Relaxed crystal structures

BaMnO2 (Pnma), relaxed in r2SCAN+U:
{"group": "Pnma", "cell": {"a": 10.316, "b": 9.456, "c": 11.258}, "sites": [["Ba", "4c", 0.0687, 0.25, 0.3776], ["Ba", "4c", 0.0823, 0.25, 0.866], ["Ba", "8d", 0.2304, 0.0185, 0.1221], ["Mn", "8d", 0.0819, 0.6066, 0.8664], ["Mn", "8d", 0.1061, 0.6114, 0.3645], ["O", "4a", 0, 0, 0], ["O", "4c", 0.0587, 0.25, 0.1451], ["O", "4c", 0.3219, 0.25, 0.7342], ["O", "4c", 0.3513, 0.25, 0.9968], ["O", "8d", 0.0341, 0.0129, 0.7189], ["O", "8d", 0.2387, 0.044, 0.3862]]}

BeMnO2 (Pna21), relaxed in r2SCAN+U:
{"group": "Pna2_1", "cell": {"a": 5.092, "b": 6.185, "c": 4.852}, "sites": [["Mn", "4a", 0.0876, 0.6228, 0.99], ["Be", "4a", 0.0675, 0.1251, -0.0034], ["O", "4a", 0.0424, 0.0884, 0.3329], ["O", "4a", 0.1153, 0.6608, 0.414]]}

BeMnO2 (I-42d), relaxed in r2SCAN+U:
{"group": "I-42d", "cell": {"a": 4.402, "c": 7.809}, "sites": [["Mn", "4a", 0, 0, 0], ["Be", "4b", 0, 0, 0.5], ["O", "8d", 0.3246, 0.25, 0.125]]}

Be2MnO3 (Pna21), relaxed in r2SCAN+U:
{"group": "Pna2_1", "cell": {"a": 4.911, "b": 8.864, "c": 4.738}, "sites": [["Mn", "4a", 0.326, 0.3402, 0], ["Be", "4a", 0.3129, 0.667, 0.0083], ["Be", "4a", 0.3407, -0.0091, -0.0029], ["O", "4a", 0.3433, 0.3321, 0.4376], ["O", "4a", 0.2931, 0.6359, 0.3458], ["O", "4a", 0.3573, 0.0315, 0.3445]]}

Mn2SiO4 (R-3), relaxed in r2SCAN+U:
{"group": "R-3", "cell": {"a": 14.335, "c": 9.631}, "sites": [["Mn", "18f", 0.0181, 0.2082, 0.0854], ["Mn", "18f", 0.0228, 0.2158, 0.4194], ["Si", "18f", 0.2116, 0.1955, 0.2498], ["O", "18f", 0.1094, 0.2167, 0.2523], ["O", "18f", 0.3203, 0.3138, 0.2503], ["O", "18f", 0.2087, 0.1273, 0.3879], ["O", "18f", 0.2034, 0.1296, 0.1083]]}

Mn2SiO4 (I-42d), relaxed in r2SCAN+U:
{"group": "I-42d", "cell": {"a": 7.215, "c": 6.643}, "sites": [["Mn", "8d", 0.172, 0.25, 0.125], ["Si", "4b", 0, 0, 0.5], ["O", "16e", 0.311, 0.5007, 0.1363]]}

BeMnO2 (Pna21), relaxed in HSE06:
{"group": "Pna2_1", "cell": {"a": 5.087, "b": 6.164, "c": 4.839}, "sites": [["Mn", "4a", 0.0879, 0.6225, 0.99], ["Be", "4a", 0.0674, 0.1251, -0.0034], ["O", "4a", 0.0431, 0.0892, 0.3336], ["O", "4a", 0.1151, 0.6602, 0.4133]]}

BeMnO2 (P41212), relaxed in r2SCAN+U:
{"group": "P4_12_12", "cell": {"a": 5.014, "c": 6.229}, "sites": [["Be", "4a", 0.1885, 0.1885, 0], ["Mn", "4a", 0.8115, 0.8115, 0], ["O", "8b", 0.3577, 0.2774, 0.788]]}

BeMnO2 (Pca21), relaxed in r2SCAN+U:
{"group": "Pca2_1", "cell": {"a": 5.034, "b": 6.211, "c": 9.72}, "sites": [["Mn", "4a", 0.8867, 0.8764, 0], ["Mn", "4a", 0.2288, 0.3726, 0.2511], ["Be", "4a", 0.8756, 0.375, 0.0025], ["Be", "4a", 0.2324, 0.875, 0.2516], ["O", "4a", 0.9172, 0.9136, 0.2083], ["O", "4a", 0.8526, 0.3383, 0.1713], ["O", "4a", 0.3043, 0.41, 0.4603], ["O", "4a", 0.242, 0.837, 0.4202]]}

BeMnO2 (P3121), relaxed in r2SCAN+U:
{"group": "P3_121", "cell": {"a": 4.851, "c": 5.497}, "sites": [["Be", "3a", 0.4259, 0, "1/3"], ["Mn", "3b", 0.3397, 0, "5/6"], ["O", "6c", 0.4108, 0.302, 0.2243]]}
